Relaxed structures from a DFT study of these cases:
- the F-O pair (interstitial F and interstitial O) in CuAl2 (I4/mcm); θ phase structure, 96-site supercell
- interstitial F in CuAl2 (I4/mcm); θ phase structure, 96-site supercell
- interstitial O in CuAl2 (I4/mcm); θ phase structure, 96-site supercell

They can include metastable forms, forms that only their symmetry keeps from distorting, and reference structures, such as a clean host or a free molecule. Many lattices were held, and may come from another functional. Learned potentials proposed many of the starting structures, and made any amorphous part.

A supercell with F in place of Al (63 Al, 32 Cu and 1 F atoms), relaxed in r2SCAN:
96
Lattice="0 -11.9845 0 11.9845 0 0 -5.9923 -5.9923 9.5887" pbc="T T T"
Al 3.947 -11.034 0.005
Al 0.946 -3.981 0.004
Al 11 -2.05 0.004
Cu 0.003 -11.991 1.194
Cu 5.98 -11.984 1.2
Cu 2.996 -9.001 1.2
Cu 8.984 -8.999 1.189
Cu 0.094 -6.013 1.199
Cu 5.982 -5.997 1.189
Cu 2.99 -2.993 1.194
Cu 8.968 -2.902 1.199
F 9.083 -5.897 1.642
Al 3.956 -12.93 2.397
Al 9.937 -12.899 2.415
Al 2.051 -11.025 2.397
Al 8.02 -11.013 2.405
Al -0.945 -9.952 2.385
Al 5.014 -9.966 2.393
Al 6.887 -8.094 2.442
Al 0.985 -8.048 2.414
Al 10.184 -7.151 2.395
Al 3.968 -6.961 2.405
Al 2.082 -5.043 2.415
Al 7.83 -4.796 2.395
Al -0.88 -3.876 2.394
Al 5.029 -3.941 2.385
Al 1.004 -1.992 2.408
Al 6.933 -2.011 2.414
Cu 0.013 -11.967 3.592
Cu 5.999 -11.975 3.606
Cu 3.006 -8.981 3.606
Cu 8.99 -8.955 3.601
Cu -0.008 -5.965 3.59
Cu 6.025 -5.991 3.601
Cu 3.014 -2.984 3.592
Cu 9.016 -3.004 3.59
Al -0.949 -14.015 4.784
Al 5.042 -14.005 4.798
Al 2.071 -12.91 4.809
Al 8.043 -12.935 4.796
Al -2.047 -11.024 4.786
Al 3.979 -11.002 4.791
Al 0.976 -9.939 4.798
Al 6.949 -9.936 4.808
Al 5.045 -8.032 4.808
Al 2.046 -6.937 4.796
Al 8.046 -6.934 4.836
Al -2.039 -5.035 4.837
Al 3.956 -5.043 4.786
Al 0.965 -3.946 4.784
Al -0.927 -8.05 4.851
Al 6.931 -3.923 4.851
Cu -2.991 -14.975 5.991
Cu 3.007 -14.972 5.977
Cu 0.009 -11.974 5.977
Cu 6.002 -11.97 6.006
Cu -3.001 -8.995 6.001
Cu 3.011 -8.978 6.006
Cu 0.006 -5.987 5.991
Cu 5.985 -5.997 6.001
Al 0.898 -14.082 7.075
Al -0.978 -15.958 7.197
Al 5.042 -15.937 7.19
Al 6.961 -14.024 7.183
Al -2.036 -12.945 7.181
Al 3.956 -12.92 7.187
Al -3.938 -11.05 7.189
Al 2.06 -11.025 7.187
Al -0.956 -9.938 7.19
Al 6.922 -8.058 7.188
Al 0.957 -8.019 7.183
Al -2.037 -6.958 7.192
Al 3.931 -6.934 7.189
Al -3.962 -5.033 7.192
Al 2.035 -5.032 7.181
Al 4.989 -9.991 7.284
Cu -2.993 -14.993 8.389
Cu 2.999 -14.982 8.363
Cu -0.001 -11.981 8.363
Cu 6.016 -12.015 8.4
Cu -3.015 -8.996 8.392
Cu 2.966 -8.965 8.4
Cu -0.012 -5.989 8.389
Cu 5.984 -6.011 8.392
Al 1.756 -13.225 9.519
Al 3.961 -17.014 9.582
Al -5.031 -15.954 9.587
Al 0.94 -15.968 9.584
Al 5.084 -14.051 9.551
Al -0.987 -14.04 9.584
Al -3.91 -12.95 9.577
Al -2.033 -11.02 9.582
Al 0.93 -9.897 9.551
Al -0.973 -8.027 9.587
Al -3.953 -6.949 9.573
Al 2.031 -6.906 9.577

A supercell with F in place of Al (63 Al, 32 Cu and 1 F atoms), relaxed in r2SCAN:
96
Lattice="0 -11.9845 0 11.9845 0 0 -5.9923 -5.9923 9.5887" pbc="T T T"
Al 3.949 -11.032 0
Al 9.947 -11.009 0
Al 0.963 -9.973 0
Al 6.954 -9.942 0
Al 11.074 -8.063 0
Al 5.039 -8.026 0
Al 2.071 -6.961 0
Al 7.998 -6.982 0
F 9.219 -5.762 0
Al 3.972 -5.034 0
Al 0.926 -4.005 0
Al 6.917 -3.907 0
Al 10.976 -2.07 0
Al 5.008 -2.033 0
Al 2.035 -0.961 0
Al 8.02 -0.925 0
Cu -0.013 -12.014 1.194
Cu 5.984 -11.973 1.197
Cu 3.007 -8.997 1.197
Cu 9.002 -8.956 1.206
Cu 0.04 -6.042 1.207
Cu 6.025 -5.979 1.206
Cu 2.967 -3.009 1.194
Cu 8.938 -2.956 1.207
Al -1.003 -3.999 2.338
Al 3.958 -12.947 2.387
Al 9.918 -12.923 2.41
Al 2.034 -11.023 2.387
Al 8.029 -11.002 2.397
Al -0.956 -9.95 2.396
Al 5.056 -9.925 2.379
Al 0.97 -8.051 2.413
Al 6.974 -8.007 2.418
Al 3.979 -6.952 2.397
Al 2.057 -5.063 2.41
Al 5.03 -3.952 2.396
Al 0.931 -2.066 2.404
Al 6.93 -2.026 2.413
Al 9.969 -6.957 2.471
Al 8.024 -5.012 2.471
Cu -0.001 -11.989 3.582
Cu 5.996 -11.968 3.591
Cu 3.013 -8.985 3.591
Cu 8.997 -8.996 3.618
Cu 0.011 -5.986 3.601
Cu 5.984 -5.983 3.618
Cu 2.992 -2.997 3.582
Cu 8.994 -2.985 3.601
Al -0.945 -14.029 4.788
Al 5.052 -14.032 4.764
Al 2.049 -12.932 4.784
Al 8.034 -12.938 4.794
Al -2.048 -11.037 4.794
Al 3.956 -11.024 4.757
Al 0.949 -9.929 4.764
Al 6.944 -9.933 4.801
Al -0.941 -8.04 4.825
Al 5.048 -8.037 4.801
Al 2.042 -6.946 4.794
Al 8.041 -6.94 4.805
Al -2.036 -5.032 4.831
Al 3.944 -5.044 4.794
Al 0.951 -3.941 4.788
Al 6.941 -3.937 4.825
Cu -2.98 -14.977 5.998
Cu 3.005 -14.989 5.97
Cu -0.008 -11.976 5.97
Cu 6.003 -11.978 5.987
Cu -3.001 -8.989 6.006
Cu 3.002 -8.978 5.987
Cu 0.003 -5.976 5.998
Cu 5.991 -5.997 6.006
Al 3.977 -12.949 7.118
Al 2.032 -11.004 7.118
Al -0.936 -15.917 7.21
Al 5.037 -15.943 7.193
Al 0.982 -13.999 7.17
Al 6.962 -14.043 7.175
Al -2.014 -12.944 7.192
Al -3.935 -11.055 7.179
Al -0.962 -9.944 7.193
Al 6.923 -8.058 7.184
Al 0.937 -8.018 7.175
Al -2.035 -6.955 7.201
Al 3.925 -6.931 7.179
Al -3.959 -5.031 7.201
Al 2.037 -5.01 7.192
Al 4.989 -9.991 7.251
Cu -2.985 -14.989 8.392
Cu 3.009 -14.948 8.382
Cu 0.033 -11.971 8.382
Cu 6.032 -12.035 8.381
Cu -3.025 -9.001 8.395
Cu 2.946 -8.948 8.381
Cu -0.008 -5.981 8.392
Cu 5.98 -6.021 8.395

A supercell with F in place of Cu (64 Al, 31 Cu and 1 F atoms), relaxed in r2SCAN:
96
Lattice="0 -11.9845 0 11.9845 0 0 -5.9923 -5.9923 9.5887" pbc="T T T"
Al 3.949 -11.034 0.018
Al 9.94 -11.043 0.001
Al 0.951 -9.941 0.018
Al 6.945 -9.947 0.004
Al 5.042 -8.036 0.018
Al 11.032 -8.029 0.004
Al 2.043 -6.943 0.018
Al 8.037 -6.933 0.001
Al 3.955 -5.039 0.004
Al 0.941 -3.948 0.001
Al 5.051 -2.044 0.001
Al 2.037 -0.953 0.004
Cu -0.035 -12.02 1.199
Cu 6.028 -12.02 1.199
Cu 2.996 -8.988 1.199
Cu 8.988 -8.988 1.199
Cu -0.035 -5.957 1.199
Cu 6.028 -5.957 1.199
Cu 2.996 -2.996 1.199
F 8.988 -2.996 1.199
Al 3.955 -12.937 2.393
Al 2.043 -11.034 2.379
Al 8.037 -11.043 2.396
Al -0.953 -9.947 2.393
Al 5.042 -9.941 2.379
Al 0.951 -8.036 2.379
Al 6.945 -8.029 2.393
Al 3.949 -6.943 2.379
Al 9.94 -6.933 2.396
Al 2.037 -5.039 2.393
Al 5.051 -3.948 2.396
Al 0.941 -2.044 2.396
Al 9.957 -12.907 2.501
Al 8.02 -5.07 2.501
Al -0.922 -3.965 2.501
Al 6.915 -2.027 2.501
Cu 0.031 -11.974 3.61
Cu 5.982 -11.953 3.61
Cu 2.996 -8.988 3.569
Cu 8.988 -8.988 3.596
Cu 0.011 -6.024 3.61
Cu 5.961 -6.003 3.61
Cu 2.996 -2.996 3.596
Cu 8.988 -2.996 3.646
Al -0.952 -14.047 4.818
Al 5.04 -14.026 4.807
Al 2.05 -12.941 4.801
Al 8.055 -12.937 4.818
Al -2.042 -11.032 4.807
Al 3.947 -11.028 4.783
Al 0.957 -9.939 4.783
Al 6.949 -9.934 4.801
Al -0.957 -8.043 4.801
Al 5.036 -8.038 4.783
Al 2.046 -6.949 4.783
Al 8.034 -6.944 4.807
Al -2.063 -5.04 4.818
Al 3.942 -5.036 4.801
Al 0.952 -3.951 4.807
Al 6.945 -3.929 4.818
Cu 2.996 -8.988 5.939
Cu -2.996 -14.981 6.047
Cu 2.996 -14.981 5.993
Cu 0.007 -11.991 5.993
Cu 5.999 -11.978 5.993
Cu -2.996 -8.988 5.993
Cu -0.007 -5.999 5.993
Cu 5.986 -5.986 5.993
Al -0.957 -15.931 7.203
Al 5.036 -15.926 7.185
Al 0.957 -14.035 7.185
Al 6.949 -14.03 7.203
Al -2.046 -12.941 7.203
Al 3.951 -12.937 7.179
Al -3.942 -11.028 7.185
Al 2.063 -11.032 7.168
Al -0.952 -9.943 7.179
Al 5.04 -9.922 7.168
Al 0.952 -8.055 7.168
Al 6.944 -8.034 7.179
Al -2.05 -6.949 7.185
Al 3.929 -6.945 7.168
Al -3.947 -5.036 7.203
Al 2.042 -5.04 7.179
Cu 2.996 -8.988 8.34
Cu -2.996 -14.981 8.417
Cu 2.996 -14.981 8.39
Cu -0.011 -12.016 8.376
Cu 6.024 -11.995 8.376
Cu -2.996 -8.988 8.39
Cu -0.031 -5.982 8.376
Cu 6.003 -5.961 8.376
Al 3.965 -11.062 9.485
Al 0.922 -9.957 9.485
Al 5.07 -8.02 9.485
Al 2.027 -6.915 9.485

A supercell with F in place of Cu (64 Al, 31 Cu and 1 F atoms), relaxed in r2SCAN:
96
Lattice="0 -11.9845 0 11.9845 0 0 -5.9923 -5.9923 9.5887" pbc="T T T"
Al 3.95 -11.035 0.013
Al 0.946 -9.965 0.015
Al 6.961 -9.958 0.004
Al 5.033 -8.07 0.002
Al 2.059 -6.948 -0.001
Al 10.95 -2.076 0
Al 5.022 -2.01 0.04
Al 2.023 -0.952 0.007
Cu -0.041 -12.025 1.199
Cu 6.006 -11.979 1.211
Cu 2.978 -9.006 1.199
Cu 8.997 -9.014 1.196
Cu 5.928 -6.057 1.199
Cu 0.006 -5.979 1.186
F 7.937 -4.047 1.199
Cu 2.971 -2.987 1.201
Al 9.908 -13.019 2.397
Al 3.943 -12.919 2.405
Al 2.02 -11.038 2.382
Al 8.048 -11.04 2.419
Al -0.952 -9.962 2.39
Al 5.036 -9.926 2.398
Al 0.949 -8.035 2.385
Al 6.96 -8.022 2.403
Al 3.915 -6.952 2.395
Al 9.975 -6.963 2.357
Al 2.027 -5.024 2.393
Al -0.997 -3.942 2.404
Al 5.021 -3.922 2.399
Al 0.933 -2.052 2.405
Al 6.941 -1.957 2.507
Al 8.103 -5.157 2.625
Cu -0.009 -11.993 3.597
Cu 5.983 -11.934 3.618
Cu 2.993 -8.991 3.575
Cu 8.998 -8.979 3.594
Cu 0.004 -5.993 3.596
Cu 5.98 -5.965 3.59
Cu 2.995 -2.99 3.599
Cu 8.995 -2.978 3.63
Al -0.958 -14.025 4.816
Al 5.036 -14.008 4.808
Al 2.041 -12.936 4.794
Al 8.058 -12.924 4.838
Al -2.04 -11.032 4.787
Al 3.942 -11.028 4.782
Al 0.956 -9.95 4.783
Al 6.949 -9.914 4.808
Al -0.941 -8.034 4.793
Al 5.039 -8.017 4.775
Al 2.044 -6.943 4.768
Al 8.04 -6.95 4.838
Al -2.045 -5.027 4.812
Al 3.941 -5.038 4.806
Al 0.944 -3.942 4.796
Al 6.945 -3.911 4.808
Cu 3.001 -8.981 5.949
Cu -2.989 -14.976 6.037
Cu 2.996 -14.98 5.993
Cu 0.011 -11.986 5.999
Cu 6.006 -11.971 5.993
Cu -2.985 -8.977 5.993
Cu 0.002 -5.99 5.993
Cu 5.991 -5.981 5.987
Al -0.958 -9.937 7.148
Al 5.053 -9.919 7.148
Al -0.95 -15.933 7.218
Al 5.041 -15.936 7.192
Al 0.954 -14.036 7.179
Al 6.948 -14.035 7.204
Al -2.025 -12.938 7.211
Al 3.969 -12.941 7.178
Al -3.922 -11.027 7.178
Al 2.082 -11.031 7.178
Al 0.965 -8.037 7.174
Al 6.945 -8.032 7.199
Al 3.952 -6.951 7.17
Al -2.042 -6.933 7.193
Al -3.958 -5.037 7.203
Al 2.05 -5.048 7.19
Cu -2.999 -14.984 8.41
Cu 3.002 -14.982 8.387
Cu 0.027 -11.997 8.396
Cu 6.043 -11.994 8.368
Cu -2.987 -8.979 8.391
Cu 3.014 -8.981 8.356
Cu 0 -5.988 8.39
Cu 5.983 -6.001 8.389
Al 0.836 -9.874 9.361
Al 4.035 -11.036 9.479
Al 3.941 -17.043 9.581
Al 5.058 -14.034 9.581
Al 2.07 -12.956 9.587
Al -2.029 -11.016 9.583
Al -5.047 -9.929 9.567
Al 2.05 -6.99 9.582

A supercell with interstitial F (64 Al, 32 Cu and 1 F atoms), relaxed in r2SCAN:
97
Lattice="0 -11.9845 0 11.9845 0 0 -5.9923 -5.9923 9.5887" pbc="T T T"
Al 9.944 -11.04 0
Al 6.949 -9.941 0.004
Al 5.04 -8.031 0.004
Al 2.052 -6.948 0
Al 3.941 -5.037 0
Al 0.952 -3.953 0.004
Al 11.027 -2.044 0.004
Al 8.033 -0.945 0
Al 3.972 -11.009 0.116
Al 0.963 -9.951 0.068
Al 5.03 -2.033 0.068
Al 2.02 -0.976 0.116
Cu -0.019 -11.991 1.227
Cu 6.011 -11.978 1.227
Cu 3.003 -8.97 1.227
Cu 8.992 -8.994 1.181
Cu 0.005 -5.996 1.181
Cu 5.987 -5.989 1.181
Cu 2.989 -3.015 1.227
Cu 8.985 -2.991 1.181
Al 3.951 -12.94 2.431
Al 9.937 -12.933 2.397
Al 2.041 -11.029 2.431
Al 8.04 -11.036 2.397
Al -0.952 -9.941 2.397
Al 5.052 -9.929 2.437
Al 0.952 -8.036 2.397
Al 6.933 -8.048 2.357
Al 3.945 -6.941 2.397
Al 9.944 -6.948 2.363
Al 2.048 -5.044 2.397
Al 8.033 -5.037 2.363
Al -0.941 -3.937 2.357
Al 5.04 -3.948 2.397
Al 0.941 -2.055 2.437
Al 6.945 -2.044 2.397
Cu -0.005 -11.981 3.613
Cu 5.998 -11.988 3.613
Cu 2.992 -8.983 3.613
Cu 8.982 -9.007 3.567
Cu 0.019 -5.985 3.567
Cu 5.974 -5.999 3.567
Cu 3 -3.002 3.613
Cu 8.995 -2.977 3.567
Al -0.963 -8.026 4.726
Al 8.013 -6.968 4.679
Al -2.02 -5.016 4.679
Al 6.955 -3.959 4.726
Al -0.952 -14.024 4.79
Al 5.05 -14.038 4.802
Al 2.039 -12.942 4.802
Al 8.044 -12.94 4.794
Al -2.052 -11.029 4.794
Al 3.954 -11.027 4.802
Al 0.942 -9.931 4.802
Al 6.945 -9.945 4.79
Al 5.035 -8.036 4.79
Al 2.041 -6.937 4.794
Al 3.951 -5.048 4.794
Al 0.957 -3.949 4.79
Cu -2.98 -14.982 5.976
Cu 3.001 -14.98 5.996
Cu 0.001 -11.98 5.996
Cu 5.991 -11.989 5.996
Cu -3.013 -8.987 5.976
Cu 2.992 -8.989 5.996
Cu -0.001 -5.976 5.976
Cu 5.993 -6.009 5.976
Al -0.91 -15.891 7.192
Al 5.016 -15.931 7.192
Al 0.975 -14.006 7.192
Al 6.943 -14.005 7.192
Al -2.042 -12.937 7.192
Al 3.943 -12.931 7.192
Al -3.95 -11.032 7.192
Al 2.05 -11.038 7.192
Al -0.95 -9.964 7.192
Al 5.018 -9.963 7.192
Al 6.902 -8.079 7.192
Al 0.976 -8.038 7.192
Al -1.743 -7.246 7.192
Al 3.949 -6.946 7.192
F -2.996 -5.992 7.192
Al 2.043 -5.038 7.192
Al -4.25 -4.739 7.192
Cu -2.98 -14.982 8.407
Cu 3.001 -14.98 8.387
Cu 0.001 -11.98 8.387
Cu 5.991 -11.989 8.387
Cu -3.013 -8.987 8.407
Cu 2.992 -8.989 8.387
Cu -0.001 -5.976 8.407
Cu 5.993 -6.009 8.407
Al 5.05 -14.038 9.581
Al 2.039 -12.942 9.581
Al 3.954 -11.027 9.581
Al 0.942 -9.931 9.581

A supercell with interstitial F (64 Al, 32 Cu and 1 F atoms), relaxed in r2SCAN:
97
Lattice="0 -11.9845 0 11.9845 0 0 -5.9923 -5.9923 9.5887" pbc="T T T"
Al 3.949 -11.023 0.002
Al 0.949 -9.937 0.012
Al 6.94 -9.939 0.002
Al 5.044 -8.038 0.002
Al 11.036 -8.04 0.012
Al 8.036 -6.954 0.002
Al 3.977 -5.012 0.006
Al 9.95 -5.04 0.002
Al 0.951 -3.944 0.002
Al 6.946 -3.95 0.012
Al 5.039 -2.043 0.012
Al 11.034 -2.048 0.002
Al 2.034 -0.953 0.002
Al 8.008 -0.981 0.006
Al 9.895 -11.078 0.07
Al 2.09 -6.898 0.07
Cu -0.009 -11.986 1.199
Cu 5.984 -11.983 1.198
Cu 2.997 -8.98 1.199
Cu 8.987 -8.997 1.199
Cu 0.009 -5.991 1.199
Cu 6.001 -5.994 1.198
Cu 2.995 -2.987 1.198
Cu 8.99 -3.005 1.198
Al 3.902 -12.891 2.327
Al 8.082 -5.086 2.327
Al 9.941 -12.946 2.395
Al 2.016 -11.004 2.391
Al 8.027 -11.032 2.395
Al -0.953 -9.942 2.385
Al 5.042 -9.936 2.395
Al 0.953 -8.035 2.385
Al 6.943 -8.04 2.395
Al 9.969 -6.973 2.391
Al 3.958 -6.945 2.395
Al 2.044 -5.031 2.395
Al -0.948 -3.947 2.395
Al 5.044 -3.945 2.385
Al 0.948 -2.045 2.395
Al 6.941 -2.048 2.385
Cu -0.002 -11.984 3.593
Cu 5.994 -11.997 3.59
Cu 2.996 -8.987 3.593
Cu 8.989 -8.99 3.593
Cu 0.002 -5.992 3.593
Cu 5.991 -5.979 3.59
Cu 3.009 -2.998 3.59
Cu 8.976 -2.994 3.59
Al 8.104 -12.869 4.749
Al 3.88 -5.108 4.749
Al -0.941 -14.024 4.788
Al 4.772 -13.76 4.787
Al 2.014 -12.927 4.793
Al -2.005 -10.993 4.792
Al 3.938 -11.002 4.793
Al 0.945 -9.933 4.785
Al 6.949 -9.929 4.788
Al -0.945 -8.043 4.785
Al 5.035 -8.048 4.788
Al 2.005 -6.983 4.792
Al 8.046 -6.975 4.793
Al -2.014 -5.05 4.793
Al 7.213 -4.217 4.787
Al 0.941 -3.953 4.788
Cu -2.951 -14.981 5.993
Cu 2.951 -14.981 5.993
F 5.992 -14.981 5.993
Cu 0 -11.975 5.993
Cu 5.992 -11.939 5.993
Cu -2.987 -8.988 5.993
Cu 2.987 -8.988 5.993
Cu 0 -6.002 5.993
Cu 5.992 -6.038 5.993
Al 4.772 -16.201 7.199
Al -0.941 -15.938 7.198
Al 0.941 -14.024 7.198
Al 7.213 -13.76 7.199
Al -2.014 -12.927 7.193
Al 3.88 -12.869 7.237
Al -3.938 -11.002 7.193
Al 2.005 -10.993 7.194
Al -0.945 -9.933 7.201
Al 5.035 -9.929 7.198
Al 0.945 -8.043 7.201
Al 6.949 -8.048 7.198
Al -2.005 -6.983 7.194
Al 3.938 -6.975 7.193
Al -3.88 -5.108 7.237
Al 2.014 -5.05 7.193
Cu -3.009 -14.982 8.396
Cu 3.009 -14.979 8.396
Cu 0.002 -11.984 8.393
Cu 5.991 -11.997 8.396
Cu -2.996 -8.987 8.393
Cu 2.996 -8.99 8.393
Cu -0.002 -5.992 8.393
Cu 5.994 -5.979 8.396

A supercell with interstitial F and interstitial O (64 Al, 32 Cu, 1 F and 1 O atoms), relaxed in r2SCAN:
98
Lattice="0 -11.9845 0 11.9845 0 0 -5.9923 -5.9923 9.5887" pbc="T T T"
Al 4.21 -10.771 0.024
Al 0.9 -9.888 0
Al 6.969 -9.94 0.003
Al 5.04 -8.012 0.003
Al 11.005 -8.009 0.005
Al 8.037 -6.944 0.02
Al 9.94 -5.041 0.02
Al 0.952 -3.973 0.003
Al 6.972 -3.976 0.005
Al 5.093 -2.096 0
Al 11.008 -2.044 0.003
Al 1.783 -1.214 0.024
Cu 0.009 -11.967 1.197
Cu 5.983 -12.002 1.197
Cu 2.979 -8.997 1.197
Cu 8.984 -8.988 1.206
Cu 0 -5.988 1.206
Cu 5.993 -5.997 1.206
Cu 3.013 -2.987 1.197
Cu 8.993 -2.996 1.206
Al 3.954 -12.943 2.432
Al 9.94 -12.933 2.401
Al 2.038 -11.026 2.432
Al 8.037 -11.036 2.401
Al -0.96 -9.949 2.392
Al 0.96 -8.028 2.392
Al 6.942 -8.039 2.385
Al 3.944 -6.943 2.401
Al 9.94 -6.944 2.393
Al 2.048 -5.041 2.401
Al 8.037 -5.041 2.393
Al 5.032 -3.956 2.392
Al -0.949 -3.946 2.385
Al 6.953 -2.036 2.392
Al 5.045 -9.936 2.46
Al 0.947 -2.049 2.46
Cu -0.007 -11.987 3.602
Cu 6 -11.982 3.602
Cu 2.998 -8.981 3.602
Cu 8.992 -8.965 3.602
Cu -0.023 -5.995 3.602
Cu 6.015 -5.989 3.602
Cu 2.994 -3.003 3.602
Cu 8.985 -3.019 3.602
Al -0.851 -8.137 4.706
Al 6.843 -3.847 4.706
Al -0.948 -14.011 4.8
Al 4.986 -13.974 4.807
Al 2.044 -12.937 4.791
Al 8.027 -12.913 4.783
Al -2.034 -11.056 4.783
Al 3.949 -11.032 4.791
Al 1.007 -9.995 4.807
Al 6.94 -9.958 4.8
Al 5.023 -8.04 4.8
Al 2.068 -6.954 4.783
Al 3.924 -5.03 4.783
Al 0.969 -3.944 4.8
Al 7.899 -7.082 4.874
Al -1.907 -4.903 4.874
Cu 2.994 -14.971 6.001
Cu -2.994 -14.891 5.981
Cu 0.009 -11.987 6.001
Cu 5.983 -11.983 6.001
Cu -2.998 -9.079 5.981
Cu 2.998 -8.998 6.001
O -2.996 -5.992 6.029
Cu 0.09 -5.99 5.981
Cu 5.902 -5.994 5.981
Al -1.822 -7.167 7.028
Al -4.171 -4.818 7.028
Al 5.011 -15.922 7.187
Al -0.853 -15.834 7.204
Al 1.003 -13.977 7.199
Al 6.933 -13.999 7.187
Al -2.032 -12.912 7.205
Al 3.946 -12.935 7.206
Al -3.96 -11.057 7.205
Al 2.046 -11.035 7.206
Al -0.941 -9.97 7.187
Al 4.989 -9.992 7.199
Al 6.845 -8.135 7.204
Al 0.981 -8.047 7.187
Al 3.924 -6.956 7.205
Al 2.068 -5.029 7.205
Cu -3.005 -14.973 8.369
Cu 2.998 -14.97 8.4
Cu 0.011 -11.983 8.4
Cu 5.981 -11.986 8.4
Cu -2.987 -8.996 8.369
Cu 2.994 -8.999 8.4
Cu 0.008 -6.001 8.369
Cu 5.984 -5.983 8.369
F -2.996 -5.992 8.972
Al 3.944 -17.023 9.584
Al -3.95 -12.933 9.584
Al -2.042 -11.037 9.584
Al 2.048 -6.946 9.584

A supercell with interstitial F and interstitial O (64 Al, 32 Cu, 1 F and 1 O atoms), relaxed in r2SCAN:
98
Lattice="0 -11.9845 0 11.9845 0 0 -5.9923 -5.9923 9.5887" pbc="T T T"
Al 9.944 -11.037 0.002
Al 6.949 -9.942 0.006
Al 5.039 -8.031 0.006
Al 2.044 -6.953 0.001
Al 8.05 -6.93 0.009
Al 3.944 -5.036 0.002
Al 9.953 -5.027 0.005
Al 0.956 -3.955 0.027
Al 11.025 -2.04 0.027
Al 8.028 -0.952 0.001
Al 3.937 -11.043 0.142
Al 0.956 -9.944 0.063
Al 5.036 -2.04 0.063
Al 1.999 -0.997 0.115
Cu -0.022 -11.987 1.232
Cu 6.01 -11.978 1.215
Cu 3.003 -8.971 1.215
Cu 8.99 -8.99 1.172
Cu 0.007 -5.994 1.195
Cu 5.99 -5.99 1.172
Cu 2.993 -3.018 1.232
Cu 8.986 -2.989 1.195
Al 6.943 -8.037 2.344
Al 3.959 -12.947 2.422
Al 9.916 -12.912 2.374
Al 2.033 -11.022 2.422
Al 8.028 -11.021 2.387
Al -0.951 -9.942 2.397
Al 5.054 -9.927 2.413
Al 0.95 -8.034 2.402
Al 3.96 -6.952 2.387
Al 9.948 -6.953 2.365
Al 2.069 -5.065 2.374
Al 8.028 -5.033 2.365
Al -0.944 -3.94 2.37
Al 5.039 -3.948 2.397
Al 0.942 -2.054 2.427
Al 6.947 -2.047 2.402
Cu 0 -12.003 3.618
Cu 6.005 -11.982 3.601
Cu 2.998 -8.976 3.601
Cu 8.98 -9.011 3.561
Cu 0.016 -5.962 3.583
Cu 5.97 -6.001 3.561
Cu 2.977 -2.996 3.618
Cu 9.019 -2.98 3.583
Al -0.973 -8.04 4.719
Al 7.973 -7.008 4.692
Al -2.107 -5.103 4.659
Al 6.941 -3.969 4.719
Al 5.072 -14.028 4.787
Al 8.025 -12.934 4.799
Al 2.132 -12.849 4.752
Al -2.058 -11.015 4.796
Al 4.005 -10.976 4.792
Al 0.953 -9.909 4.787
Al 6.94 -9.939 4.778
Al 5.042 -8.04 4.778
Al 2.047 -6.955 4.799
Al 3.966 -5.054 4.796
Al -1.092 -13.877 4.855
Al 1.104 -4.088 4.855
Cu -3.049 -14.98 5.98
O 0.021 -14.96 5.982
Cu 3.079 -14.978 5.992
Cu 5.99 -11.979 5.995
Cu 0.003 -11.902 5.992
Cu -3.024 -8.989 5.977
Cu 3.002 -8.991 5.995
Cu 0 -6.045 5.98
Cu 5.992 -6.021 5.977
Al -1.051 -16.032 7.132
Al 1.116 -13.864 7.114
Al 5.03 -15.942 7.206
Al 6.922 -13.998 7.204
Al -2.133 -12.852 7.228
Al 3.961 -12.926 7.19
Al -4.003 -10.982 7.195
Al 2.055 -11.02 7.19
Al -0.961 -9.95 7.206
Al 5.024 -9.957 7.204
Al 0.983 -8.059 7.204
Al 6.901 -8.08 7.206
Al -1.747 -7.257 7.189
Al 3.999 -6.999 7.195
F -3.016 -6.012 7.214
Al 2.129 -5.129 7.228
Al -4.261 -4.743 7.189
Cu -2.959 -14.983 8.395
Cu 2.971 -14.985 8.373
Cu -0.005 -12.01 8.373
Cu 5.984 -11.984 8.397
Cu -3.016 -8.986 8.414
Cu 2.996 -8.996 8.397
Cu -0.002 -5.955 8.395
Cu 5.995 -6.012 8.414
Al 5.045 -14.038 9.58
Al 0.943 -9.936 9.58
